Relaxed structures from a DFT study of interstitial Au in Ta2O5 (C2/c)

They can include metastable forms and reference structures, such as a clean host or a free molecule. Learned potentials proposed many of the starting structures, and made any amorphous part.

A periodic cell (AuO50Ta20, charge +4, net moment 1 μB), relaxed in DD-RSH-CAM:
71
Lattice="6.4114 -7.3006 0.0282 -7.7548 -2.4335 5.341 -5.068 -7.3006 -5.3974" pbc="T T T"
Ta -0.794 -13.436 -4.113
O -5.385 -6.743 -4.06
Ta -3.588 -10.892 -3.997
Ta -3.577 -6.31 -3.843
O -1.79 -14.939 -3.369
O -1.758 -10.061 -3.386
O 2.071 -11.837 -2.886
O -4.235 -9.438 -2.861
O -0.784 -12.4 -2.61
O -7.197 -10.018 -2.623
O -0.824 -7.522 -2.623
O -3.259 -11.828 -2.083
O 3.137 -9.379 -2.021
O -3.308 -6.938 -2.027
Ta -7.813 -8.574 -1.508
Ta -1.401 -6.024 -1.464
Ta -4.088 -13.381 -1.408
Ta -1.405 -10.93 -1.445
O -6.066 -7.869 -1.379
O 0.37 -10.272 -1.326
O 0.353 -5.37 -1.326
O -6.056 -12.793 -1.166
Ta 2.149 -10.872 -1.164
Ta -4.303 -8.571 -1.247
Ta 2.102 -6.074 -1.145
O -2.508 -14.294 -0.731
O -8.849 -11.829 -0.746
O -2.443 -9.4 -0.696
O 3.973 -6.964 -0.663
O -2.443 -4.513 -0.709
O -4.956 -10.025 -0.159
O -4.926 -5.147 -0.225
O 1.493 -2.705 -0.177
O -4.995 -14.838 -0.058
O 1.479 -7.579 -0.131
O -7.906 -14.33 0.057
O -1.543 -11.943 0.072
O -7.87 -9.496 0.072
O -1.439 -7.013 0.08
O -1.437 -2.173 0.119
O -3.968 -12.467 0.644
O -10.367 -10.104 0.597
O -3.944 -7.642 0.631
O -3.946 -2.777 0.617
Au -6.012 -13.389 0.718
O 2.482 -5.197 0.669
Ta -8.547 -10.94 1.193
Ta -2.053 -8.464 1.18
Ta -8.522 -6.103 1.238
Ta -2.036 -3.675 1.21
O -0.316 -9.211 1.307
O -6.757 -6.776 1.258
Ta -4.995 -6.113 1.314
O -6.716 -11.662 1.399
Ta 1.446 -8.566 1.432
O -0.291 -4.33 1.377
Ta -4.861 -10.721 1.532
O -3.111 -10.029 2.005
O -9.583 -7.63 1.97
O -3.095 -5.206 1.973
O -5.672 -9.376 2.53
O 0.767 -7.032 2.494
O -5.594 -4.631 2.462
O -2.084 -7.532 2.755
O -8.544 -5.113 2.752
O -4.614 -6.962 3.318
O -4.627 -2.103 3.297
Ta -2.93 -6.102 3.767
Ta -2.731 -10.927 3.952
O -0.969 -10.282 4.014
Ta -5.612 -3.677 4.002

A periodic cell (AuO50Ta20, charge +2, net moment 1 μB), relaxed in DD-RSH-CAM:
71
Lattice="6.4114 -7.3006 0.0282 -7.7548 -2.4335 5.341 -5.068 -7.3006 -5.3974" pbc="T T T"
Ta -0.82 -13.449 -4.136
O -5.408 -6.741 -4.064
Ta -3.602 -10.94 -3.982
Ta -3.605 -6.227 -3.876
O -1.803 -14.949 -3.367
O -1.773 -10.064 -3.395
O -4.255 -9.478 -2.836
O 2.122 -11.968 -2.698
O -0.786 -12.392 -2.647
O -7.212 -10.011 -2.598
O -0.855 -7.521 -2.589
O -3.263 -11.842 -2.048
O 3.149 -9.417 -2.01
O -3.301 -6.972 -2.027
Ta -7.852 -8.541 -1.484
Ta -1.42 -10.95 -1.44
O 0.36 -10.27 -1.352
O -6.078 -7.872 -1.382
Ta -1.427 -6.029 -1.44
Ta -4.195 -13.362 -1.316
O -6.088 -12.775 -1.298
Ta -4.306 -8.542 -1.269
O 0.343 -5.402 -1.338
Ta 2.113 -6.079 -1.212
Ta 2.128 -10.889 -1.13
O -2.5 -14.286 -0.714
O -8.859 -11.837 -0.725
O -2.453 -9.422 -0.695
O 3.933 -7.021 -0.66
O -2.443 -4.52 -0.664
O -4.951 -10.019 -0.154
O -8.014 -14.449 -0.063
O 1.454 -7.574 -0.116
O -4.939 -5.125 -0.143
O 1.482 -2.709 -0.139
O -4.97 -14.822 -0.034
O -1.414 -11.947 0.067
O -7.911 -9.469 0.079
O -1.458 -7.033 0.088
O -1.448 -2.188 0.132
O -3.849 -12.437 0.625
O -10.39 -10.091 0.62
O -3.958 -7.653 0.63
O 2.434 -5.227 0.688
O -3.952 -2.767 0.66
Au -6.239 -13.366 0.918
Ta -8.597 -10.915 1.217
Ta -2.087 -8.5 1.191
Ta -8.548 -6.09 1.22
Ta -2.072 -3.677 1.249
O -0.333 -9.207 1.324
O -6.768 -6.787 1.264
Ta 1.427 -8.531 1.441
Ta -5.011 -6.14 1.369
O -0.315 -4.335 1.375
O -6.753 -11.46 1.453
Ta -4.846 -10.842 1.464
O -3.111 -10.053 2.008
O -9.569 -7.622 1.983
O -3.129 -5.207 1.98
O -5.589 -9.419 2.542
O -5.627 -4.637 2.505
O 0.778 -7.051 2.571
O -2.123 -7.546 2.739
O -8.529 -5.124 2.759
O -4.648 -6.965 3.297
O -4.638 -2.116 3.324
Ta -2.871 -6.08 3.805
Ta -2.76 -10.962 3.954
O -0.992 -10.295 4.028
Ta -5.63 -3.673 4.033

A periodic cell (AuO50Ta20, charge +5), relaxed in HSE06:
71
Lattice="6.4114 -7.3006 0.0282 -7.7548 -2.4335 5.341 -5.068 -7.3006 -5.3974" pbc="T T T"
Ta -0.789 -13.45 -4.082
O -5.382 -6.778 -4.059
Ta -3.591 -10.869 -3.998
Ta -3.572 -6.344 -3.831
O -1.778 -14.948 -3.37
O -1.756 -10.07 -3.369
O 2.051 -11.833 -2.928
O -4.248 -9.41 -2.889
O -0.776 -12.424 -2.559
O -7.174 -10.034 -2.609
O -0.802 -7.532 -2.603
O -3.266 -11.815 -2.094
O 3.115 -9.345 -2.006
O -3.305 -6.932 -2.007
Ta -4.067 -13.396 -1.458
Ta -7.796 -8.583 -1.502
Ta -1.39 -6.022 -1.455
Ta -1.413 -10.924 -1.437
O -6.061 -7.833 -1.365
O 0.363 -10.26 -1.306
O 0.356 -5.325 -1.299
O -6.044 -12.78 -1.206
Ta 2.152 -10.866 -1.179
Ta -4.307 -8.576 -1.237
Ta 2.096 -6.064 -1.116
O -8.843 -11.827 -0.754
O -2.511 -14.297 -0.736
O -2.442 -9.379 -0.7
O 4.006 -6.907 -0.664
O -2.444 -4.502 -0.721
O -4.947 -5.167 -0.263
O -4.962 -10.05 -0.178
O 1.48 -2.711 -0.207
O -5.016 -14.882 -0.114
O 1.492 -7.589 -0.143
O -1.663 -11.934 0.101
O -7.844 -9.495 0.095
O -1.419 -6.995 0.114
O -1.415 -2.147 0.136
O -7.742 -14.203 0.183
O -10.359 -10.124 0.592
O -3.942 -7.652 0.649
O -3.938 -2.799 0.618
Au -5.993 -13.405 0.657
O -4.177 -12.565 0.694
O 2.551 -5.165 0.665
Ta -8.544 -10.947 1.197
Ta -2.042 -8.464 1.184
Ta -8.53 -6.127 1.249
Ta -2.008 -3.662 1.191
O -0.314 -9.26 1.299
O -6.778 -6.805 1.266
Ta -5.012 -6.12 1.288
O -6.71 -11.702 1.389
Ta 1.444 -8.603 1.428
O -0.277 -4.367 1.375
Ta -4.888 -10.675 1.56
O -3.111 -10.04 1.997
O -9.594 -7.655 1.962
O -3.082 -5.215 1.962
O 0.751 -7.025 2.433
O -5.596 -4.625 2.427
O -5.716 -9.322 2.511
O -2.075 -7.565 2.799
O -8.565 -5.118 2.764
O -4.609 -6.951 3.339
O -4.62 -2.092 3.297
Ta -2.946 -6.082 3.714
Ta -2.72 -10.9 3.949
O -0.959 -10.247 4.003
Ta -5.609 -3.68 3.988

A periodic cell (AuO50Ta20, charge +4, atomic moments summing to 0.9 μB), relaxed in HSE06:
71
Lattice="6.4114 -7.3006 0.0282 -7.7548 -2.4335 5.341 -5.068 -7.3006 -5.3974" pbc="T T T"
Ta -0.799 -13.446 -4.109
O -5.391 -6.773 -4.065
Ta -3.591 -10.897 -4.002
Ta -3.581 -6.315 -3.845
O -1.793 -14.954 -3.376
O -1.757 -10.069 -3.395
O 2.059 -11.851 -2.879
O -4.25 -9.428 -2.881
O -0.771 -12.408 -2.597
O -7.179 -10.029 -2.6
O -0.81 -7.527 -2.602
O -3.256 -11.813 -2.075
O 3.142 -9.374 -2.016
O -3.302 -6.933 -2.013
Ta -7.809 -8.565 -1.501
Ta -1.399 -6.015 -1.458
Ta -4.093 -13.373 -1.409
Ta -1.4 -10.922 -1.442
O -6.063 -7.831 -1.381
O 0.372 -10.235 -1.328
Ta -4.305 -8.564 -1.253
O 0.354 -5.333 -1.326
O -6.062 -12.772 -1.179
Ta 2.148 -10.865 -1.161
Ta 2.096 -6.074 -1.155
O -8.845 -11.819 -0.754
O -2.501 -14.286 -0.736
O -2.442 -9.389 -0.706
O 3.969 -6.956 -0.674
O -2.442 -4.502 -0.712
O -4.97 -10.037 -0.182
O -4.944 -5.157 -0.247
O 1.48 -2.714 -0.196
O -5.002 -14.858 -0.082
O 1.462 -7.591 -0.149
O -7.911 -14.328 0.062
O -1.52 -11.931 0.089
O -7.854 -9.483 0.091
O -1.419 -7 0.101
O -1.418 -2.162 0.141
O -10.366 -10.115 0.601
O -3.941 -7.653 0.639
O -3.941 -2.786 0.632
Au -6.031 -13.396 0.723
O -3.965 -12.476 0.651
O 2.478 -5.207 0.675
Ta -8.546 -10.94 1.199
Ta -2.047 -8.467 1.182
Ta -8.527 -6.103 1.241
Ta -2.031 -3.678 1.216
O -0.317 -9.25 1.31
O -6.764 -6.809 1.255
Ta -5.006 -6.123 1.305
O -6.717 -11.664 1.416
Ta 1.441 -8.571 1.431
O -0.29 -4.368 1.384
Ta -4.852 -10.729 1.522
O -3.1 -10.037 1.998
O -9.586 -7.636 1.963
O -3.103 -5.213 1.956
O -5.61 -4.623 2.44
O -5.684 -9.371 2.51
O 0.755 -7.024 2.479
O -2.07 -7.542 2.774
O -8.526 -5.118 2.773
O -4.622 -6.959 3.317
O -4.623 -2.094 3.308
Ta -2.932 -6.092 3.758
Ta -2.725 -10.92 3.958
O -0.965 -10.244 4.018
Ta -5.613 -3.673 3.995

A periodic cell (AuO50Ta20, charge +3), relaxed in HSE06:
71
Lattice="6.4114 -7.3006 0.0282 -7.7548 -2.4335 5.341 -5.068 -7.3006 -5.3974" pbc="T T T"
Ta -0.828 -13.453 -4.122
O -5.413 -6.771 -4.063
Ta -3.602 -10.933 -3.995
Ta -3.607 -6.29 -3.835
O -1.818 -14.963 -3.363
O -1.776 -10.073 -3.408
O -4.263 -9.453 -2.858
O 2.032 -11.864 -2.826
O -0.778 -12.393 -2.628
O -7.199 -10.033 -2.577
O -0.841 -7.528 -2.589
O -3.255 -11.818 -2.048
O 3.162 -9.414 -2.016
O -3.321 -6.937 -2.004
Ta -7.834 -8.561 -1.484
Ta -1.399 -10.934 -1.428
O -6.078 -7.84 -1.382
Ta -1.417 -6.01 -1.448
Ta -4.129 -13.349 -1.332
O 0.368 -10.211 -1.336
Ta -4.318 -8.567 -1.25
O 0.343 -5.353 -1.341
Ta 2.093 -6.096 -1.198
O -6.097 -12.755 -1.12
Ta 2.125 -10.864 -1.124
O -2.509 -14.289 -0.72
O -8.87 -11.827 -0.735
O -2.455 -9.41 -0.692
O 3.915 -7.024 -0.667
O -2.448 -4.503 -0.688
O -4.988 -10.041 -0.169
O -4.942 -5.152 -0.226
O 1.46 -2.72 -0.174
O 1.415 -7.588 -0.13
O -5.021 -14.816 -0.025
O -8.058 -14.45 -0.047
O -1.369 -11.945 0.078
O -7.875 -9.484 0.102
O -1.436 -7.014 0.098
O -1.429 -2.183 0.162
O -3.788 -12.404 0.624
O -10.391 -10.102 0.618
O -3.955 -7.661 0.642
O 2.409 -5.244 0.694
O -3.96 -2.772 0.658
Au -6.095 -13.374 0.807
Ta -8.574 -10.938 1.214
Ta -2.071 -8.477 1.194
O -6.764 -6.824 1.248
Ta -8.537 -6.081 1.24
Ta -2.061 -3.698 1.25
O -0.337 -9.244 1.338
Ta -5.019 -6.134 1.329
O -0.314 -4.378 1.41
O -6.741 -11.621 1.46
Ta -4.821 -10.82 1.489
Ta 1.417 -8.539 1.451
O -3.108 -10.037 2.017
O -9.596 -7.621 1.98
O -3.134 -5.216 1.964
O -5.656 -9.436 2.523
O -5.636 -4.624 2.459
O 0.745 -7.026 2.554
O -2.075 -7.521 2.763
O -8.496 -5.123 2.791
O -4.662 -6.971 3.285
O -4.64 -2.102 3.334
Ta -2.938 -6.112 3.809
Ta -2.742 -10.95 3.976
O -0.985 -10.246 4.04
Ta -5.633 -3.674 4.012

A periodic cell (AuO50Ta20, charge +2, atomic moments summing to 0.9 μB), relaxed in HSE06:
71
Lattice="6.4114 -7.3006 0.0282 -7.7548 -2.4335 5.341 -5.068 -7.3006 -5.3974" pbc="T T T"
Ta -0.822 -13.458 -4.133
O -5.412 -6.775 -4.067
Ta -3.605 -10.948 -3.988
Ta -3.613 -6.226 -3.878
O -1.806 -14.964 -3.374
O -1.775 -10.075 -3.402
O -4.271 -9.47 -2.855
O 2.106 -11.968 -2.702
O -0.773 -12.402 -2.631
O -7.194 -10.022 -2.576
O -0.845 -7.527 -2.568
O -3.26 -11.83 -2.044
O 3.153 -9.413 -2.006
O -3.298 -6.965 -2.017
Ta -7.847 -8.536 -1.478
Ta -1.416 -10.945 -1.436
O 0.359 -10.233 -1.352
O -6.076 -7.836 -1.383
Ta -1.427 -6.021 -1.433
Ta -4.196 -13.354 -1.32
O -6.084 -12.735 -1.315
Ta -4.307 -8.538 -1.273
O 0.342 -5.366 -1.339
Ta 2.11 -6.075 -1.221
Ta 2.124 -10.88 -1.129
O -2.495 -14.279 -0.72
O -8.86 -11.826 -0.731
O -2.453 -9.414 -0.701
O 3.928 -7.016 -0.67
O -2.445 -4.509 -0.669
O -4.968 -10.031 -0.173
O -4.953 -5.133 -0.16
O 1.467 -2.716 -0.159
O -4.983 -14.83 -0.057
O -8.01 -14.449 -0.054
O 1.436 -7.584 -0.135
O -1.392 -11.941 0.084
O -7.899 -9.458 0.1
O -1.441 -7.024 0.109
O -1.431 -2.179 0.152
O -3.836 -12.44 0.624
O -10.397 -10.098 0.624
O -3.954 -7.665 0.638
O 2.431 -5.238 0.694
O -3.949 -2.776 0.674
Au -6.244 -13.358 0.909
Ta -8.603 -10.917 1.222
Ta -2.083 -8.506 1.198
Ta -8.54 -6.098 1.225
O -0.333 -9.247 1.327
O -6.766 -6.828 1.263
Ta -2.067 -3.683 1.255
Ta 1.421 -8.537 1.438
Ta -5.013 -6.149 1.364
O -0.314 -4.374 1.376
O -6.759 -11.468 1.471
Ta -4.848 -10.856 1.458
O -3.108 -10.062 2.002
O -9.573 -7.628 1.976
O -3.133 -5.216 1.97
O -5.601 -9.411 2.522
O -5.643 -4.631 2.484
O 0.765 -7.043 2.555
O -2.104 -7.553 2.76
O -8.51 -5.132 2.777
O -4.648 -6.957 3.303
O -4.636 -2.105 3.333
Ta -2.867 -6.072 3.809
Ta -2.755 -10.957 3.957
O -0.992 -10.256 4.029
Ta -5.634 -3.667 4.026

A periodic cell (AuO50Ta20, charge +1), relaxed in HSE06:
71
Lattice="6.4114 -7.3006 0.0282 -7.7548 -2.4335 5.341 -5.068 -7.3006 -5.3974" pbc="T T T"
Ta -0.762 -13.391 -4.109
O -5.413 -6.793 -4.066
Ta -3.673 -10.969 -3.969
Ta -3.641 -6.081 -3.967
O -1.817 -14.933 -3.379
O -1.808 -10.118 -3.373
O 2.083 -11.9 -2.815
O -4.286 -9.488 -2.835
O -7.207 -9.957 -2.654
O -0.828 -7.558 -2.602
O -0.802 -12.444 -2.542
O -3.309 -11.831 -2.024
O 3.091 -9.372 -1.987
O -3.3 -6.958 -2.021
Ta -7.897 -8.449 -1.563
O -6.074 -7.816 -1.503
O -6.095 -12.666 -1.354
Ta -1.475 -10.948 -1.428
Ta -1.48 -6.07 -1.434
Ta -4.324 -13.376 -1.316
Ta 2.086 -10.914 -1.269
O 0.299 -10.253 -1.347
Ta -4.302 -8.493 -1.294
O 0.318 -5.406 -1.341
Ta 2.116 -6.033 -1.179
O -2.505 -14.238 -0.726
O -8.918 -11.888 -0.7
O -2.483 -9.398 -0.696
O -2.478 -4.517 -0.705
O 3.943 -6.934 -0.645
O -4.974 -14.862 -0.159
O -4.965 -5.126 -0.169
O -4.984 -9.961 -0.108
O -7.888 -9.711 -0.107
O 1.444 -7.558 -0.111
O 1.421 -2.689 -0.123
O -7.852 -14.329 0.138
O -1.485 -11.905 0.132
O -1.482 -7.036 0.118
O -1.453 -2.137 0.113
O -10.356 -10.064 0.647
O -3.976 -2.772 0.647
O -3.979 -12.502 0.668
O -3.971 -7.615 0.653
O 2.451 -5.201 0.7
Au -6.979 -8.33 1.046
Ta -8.582 -11.065 1.235
Ta -2.146 -8.525 1.243
Ta -8.605 -6.049 1.224
Ta -2.108 -3.614 1.196
O -0.376 -9.229 1.319
O -0.36 -4.37 1.32
O -6.764 -11.642 1.353
Ta -4.974 -10.989 1.428
Ta 1.393 -8.554 1.424
Ta -4.821 -5.978 1.435
O -6.708 -6.435 1.613
O -3.156 -10.061 1.998
O -9.607 -7.611 1.984
O -3.096 -5.188 2.007
O 0.734 -7.038 2.532
O -5.535 -4.477 2.53
O -5.619 -9.478 2.592
O -2.137 -7.562 2.806
O -8.64 -5.101 2.786
O -4.645 -2.046 3.344
O -4.616 -6.954 3.365
Ta -2.793 -10.886 3.927
O -1.017 -10.236 4.02
Ta -2.786 -6.088 3.965
Ta -5.642 -3.608 4.12

A periodic cell (AuO50Ta20, charge +5), relaxed in DD-RSH-CAM:
71
Lattice="6.4114 -7.3006 0.0282 -7.7548 -2.4335 5.341 -5.068 -7.3006 -5.3974" pbc="T T T"
Ta -0.787 -13.442 -4.076
O -5.377 -6.743 -4.057
Ta -3.586 -10.867 -3.997
Ta -3.566 -6.34 -3.832
O -1.768 -14.935 -3.362
O -1.76 -10.061 -3.363
O 2.056 -11.827 -2.922
O -4.24 -9.428 -2.869
O -0.787 -12.421 -2.564
O -7.185 -10.021 -2.634
O -0.817 -7.518 -2.634
O -3.263 -11.825 -2.098
O 3.112 -9.348 -1.996
O -3.308 -6.941 -2.02
Ta -4.055 -13.399 -1.452
Ta -7.799 -8.591 -1.506
Ta -1.395 -6.024 -1.461
Ta -1.42 -10.929 -1.436
O -6.064 -7.872 -1.358
O 0.358 -10.295 -1.294
O 0.356 -5.366 -1.287
O -6.038 -12.799 -1.196
Ta 2.151 -10.869 -1.184
Ta -4.304 -8.58 -1.238
Ta 2.103 -6.066 -1.107
O -8.85 -11.834 -0.76
O -2.514 -14.308 -0.726
O -2.447 -9.39 -0.694
O 4.013 -6.907 -0.657
O -2.452 -4.516 -0.721
O -4.937 -5.157 -0.243
O 1.494 -2.696 -0.184
O -5.013 -14.864 -0.098
O -4.948 -10.03 -0.149
O 1.512 -7.582 -0.132
O -1.682 -11.941 0.088
O -7.851 -9.515 0.073
O -1.442 -7.019 0.079
O -1.429 -2.166 0.108
O -7.737 -14.2 0.175
O -10.359 -10.114 0.581
O -3.94 -7.64 0.64
O -3.938 -2.792 0.609
Au -5.998 -13.397 0.668
O -4.188 -12.554 0.696
O 2.557 -5.161 0.663
Ta -8.549 -10.95 1.191
Ta -2.05 -8.465 1.181
Ta -8.53 -6.124 1.248
Ta -2.012 -3.662 1.187
O -0.31 -9.213 1.292
O -6.774 -6.77 1.265
Ta -5.006 -6.116 1.288
O -6.715 -11.685 1.396
Ta 1.453 -8.6 1.426
O -0.277 -4.336 1.36
Ta -4.891 -10.673 1.569
O -3.116 -10.04 1.999
O -9.592 -7.651 1.961
O -3.08 -5.206 1.977
O -5.588 -4.635 2.441
O -5.693 -9.318 2.527
O 0.779 -7.04 2.459
O -8.583 -5.117 2.75
O -2.084 -7.55 2.774
O -4.603 -6.951 3.347
O -4.619 -2.106 3.286
Ta -2.95 -6.085 3.718
Ta -2.728 -10.903 3.948
O -0.962 -10.287 3.984
Ta -5.606 -3.683 3.984

A periodic cell (AuO50Ta20, charge +4, atomic moments summing to 1 μB), relaxed in DD-RSH-CAM:
71
Lattice="6.4114 -7.3006 0.0282 -7.7548 -2.4335 5.341 -5.068 -7.3006 -5.3974" pbc="T T T"
Ta -0.797 -13.433 -4.11
O -5.383 -6.733 -4.065
Ta -3.589 -10.895 -4.002
Ta -3.573 -6.311 -3.848
O -1.785 -14.939 -3.37
O -1.762 -10.062 -3.386
O 2.081 -11.841 -2.876
O -4.24 -9.438 -2.865
O -0.783 -12.397 -2.61
O -7.193 -10.018 -2.616
O -0.825 -7.515 -2.63
O -3.261 -11.826 -2.078
O 3.137 -9.377 -2.01
O -3.304 -6.939 -2.025
Ta -7.814 -8.57 -1.502
Ta -1.403 -6.019 -1.46
Ta -4.089 -13.381 -1.411
Ta -1.41 -10.926 -1.44
O -6.065 -7.868 -1.37
O 0.367 -10.275 -1.315
Ta -4.3 -8.566 -1.254
O 0.353 -5.37 -1.309
O -6.056 -12.793 -1.167
Ta 2.15 -10.87 -1.163
Ta 2.104 -6.071 -1.147
O -8.852 -11.825 -0.758
O -2.509 -14.295 -0.729
O -2.447 -9.398 -0.699
O 3.968 -6.964 -0.669
O -2.446 -4.514 -0.709
O -4.957 -10.018 -0.155
O -4.933 -5.149 -0.23
O 1.492 -2.7 -0.176
O -4.997 -14.843 -0.066
O 1.478 -7.583 -0.14
O -7.915 -14.328 0.052
O -1.547 -11.942 0.074
O -7.863 -9.498 0.074
O -1.44 -7.022 0.071
O -1.435 -2.18 0.118
O -3.963 -12.465 0.645
O -10.366 -10.105 0.593
O -3.939 -7.641 0.631
O -3.938 -2.779 0.624
Au -6.017 -13.389 0.727
O 2.486 -5.196 0.674
Ta -8.551 -10.942 1.195
Ta -2.055 -8.469 1.183
Ta -8.523 -6.108 1.242
Ta -2.036 -3.678 1.218
O -0.313 -9.205 1.304
O -6.757 -6.775 1.257
Ta -4.995 -6.117 1.307
O -6.72 -11.659 1.415
Ta 1.452 -8.567 1.425
O -0.292 -4.338 1.376
Ta -4.862 -10.723 1.529
O -3.109 -10.038 1.997
O -9.58 -7.637 1.96
O -3.097 -5.204 1.973
O -5.663 -9.37 2.531
O 0.777 -7.032 2.491
O -5.6 -4.63 2.453
O -2.078 -7.53 2.755
O -8.548 -5.12 2.756
O -4.617 -6.961 3.318
O -4.626 -2.103 3.298
Ta -2.934 -6.1 3.769
Ta -2.735 -10.926 3.957
O -0.971 -10.285 4.009
Ta -5.611 -3.675 3.992

A periodic cell (AuO50Ta20, charge +3), relaxed in DD-RSH-CAM:
71
Lattice="6.4114 -7.3006 0.0282 -7.7548 -2.4335 5.341 -5.068 -7.3006 -5.3974" pbc="T T T"
Ta -0.827 -13.444 -4.123
O -5.405 -6.729 -4.063
Ta -3.602 -10.93 -3.996
Ta -3.595 -6.29 -3.838
O -1.81 -14.949 -3.356
O -1.781 -10.067 -3.404
O 2.057 -11.859 -2.819
O -4.253 -9.455 -2.848
O -0.793 -12.377 -2.649
O -7.215 -10.024 -2.587
O -0.853 -7.519 -2.611
O -3.264 -11.826 -2.05
O 3.153 -9.409 -2.01
O -3.319 -6.943 -2.015
Ta -7.84 -8.566 -1.48
Ta -1.408 -10.934 -1.43
O -6.08 -7.876 -1.366
Ta -1.418 -6.012 -1.449
Ta -4.126 -13.355 -1.334
O 0.366 -10.248 -1.33
Ta -4.312 -8.566 -1.254
O 0.345 -5.388 -1.322
Ta 2.101 -6.096 -1.192
O -6.096 -12.787 -1.113
Ta 2.129 -10.867 -1.125
O -2.519 -14.297 -0.714
O -8.878 -11.838 -0.735
O -2.459 -9.417 -0.685
O 3.915 -7.028 -0.662
O -2.45 -4.514 -0.68
O -4.934 -5.143 -0.214
O 1.471 -2.711 -0.158
O -8.061 -14.45 -0.058
O -4.972 -10.022 -0.146
O 1.43 -7.579 -0.118
O -5.008 -14.806 -0.008
O -1.394 -11.958 0.052
O -7.885 -9.497 0.089
O -1.454 -7.031 0.07
O -1.449 -2.197 0.144
O -3.797 -12.405 0.634
O -10.386 -10.097 0.613
O -3.952 -7.648 0.633
O -3.958 -2.763 0.65
O 2.417 -5.234 0.697
Au -6.085 -13.38 0.81
Ta -8.573 -10.942 1.214
Ta -2.076 -8.475 1.194
O -6.764 -6.78 1.249
Ta -8.548 -6.078 1.239
O -0.333 -9.201 1.329
Ta -5.015 -6.129 1.327
Ta -2.067 -3.696 1.255
O -6.738 -11.619 1.444
Ta 1.427 -8.534 1.448
O -0.318 -4.349 1.408
Ta -4.819 -10.813 1.49
O -3.11 -10.036 2.015
O -9.589 -7.624 1.978
O -3.129 -5.208 1.976
O -5.635 -9.44 2.544
O -5.624 -4.628 2.469
O 0.759 -7.03 2.562
O -2.086 -7.512 2.745
O -8.522 -5.122 2.777
O -4.657 -6.976 3.284
O -4.643 -2.111 3.324
Ta -2.942 -6.116 3.81
Ta -2.752 -10.956 3.979
O -0.989 -10.289 4.041
Ta -5.629 -3.678 4.01

A periodic cell (AuO50Ta20, charge +2, atomic moments summing to 1 μB), relaxed in DD-RSH-CAM:
71
Lattice="6.4114 -7.3006 0.0282 -7.7548 -2.4335 5.341 -5.068 -7.3006 -5.3974" pbc="T T T"
Ta -0.822 -13.448 -4.134
O -5.406 -6.734 -4.071
Ta -3.602 -10.941 -3.99
Ta -3.602 -6.228 -3.884
O -1.798 -14.95 -3.366
O -1.776 -10.069 -3.397
O -4.256 -9.468 -2.847
O 2.128 -11.968 -2.699
O -0.788 -12.389 -2.649
O -7.21 -10.013 -2.583
O -0.864 -7.524 -2.588
O -3.269 -11.836 -2.045
O 3.146 -9.411 -2.001
O -3.301 -6.967 -2.023
Ta -7.853 -8.538 -1.474
Ta -1.423 -10.946 -1.436
O -6.077 -7.873 -1.367
Ta -1.429 -6.025 -1.433
Ta -4.195 -13.36 -1.325
O -6.087 -12.769 -1.308
O 0.36 -10.273 -1.337
Ta -4.3 -8.537 -1.276
O 0.343 -5.405 -1.32
Ta 2.117 -6.077 -1.217
Ta 2.132 -10.887 -1.132
O -2.505 -14.287 -0.713
O -8.865 -11.836 -0.733
O -2.456 -9.422 -0.696
O 3.927 -7.021 -0.665
O -2.444 -4.519 -0.66
O -4.95 -10.012 -0.15
O -8.016 -14.446 -0.065
O 1.451 -7.577 -0.124
O -4.937 -5.122 -0.142
O 1.48 -2.71 -0.147
O -4.974 -14.824 -0.043
O -1.417 -11.956 0.06
O -7.911 -9.469 0.087
O -1.457 -7.041 0.084
O -1.449 -2.192 0.135
O -3.85 -12.442 0.637
O -10.39 -10.095 0.619
O -3.95 -7.652 0.631
O 2.438 -5.227 0.694
O -3.945 -2.767 0.664
Au -6.242 -13.364 0.917
Ta -8.601 -10.919 1.222
Ta -2.088 -8.505 1.199
Ta -8.551 -6.095 1.225
O -0.329 -9.203 1.32
O -6.767 -6.784 1.262
Ta -2.074 -3.678 1.261
Ta 1.432 -8.532 1.434
Ta -5.008 -6.145 1.364
O -0.316 -4.336 1.377
O -6.756 -11.459 1.466
Ta -4.846 -10.846 1.46
O -3.11 -10.059 2.003
O -9.566 -7.632 1.975
O -3.127 -5.208 1.98
O -5.586 -9.414 2.537
O -5.629 -4.632 2.49
O 0.779 -7.043 2.558
O -2.113 -7.546 2.743
O -8.534 -5.131 2.764
O -4.646 -6.966 3.297
O -4.639 -2.113 3.324
Ta -2.871 -6.077 3.808
Ta -2.764 -10.963 3.961
O -0.994 -10.301 4.027
Ta -5.627 -3.673 4.022
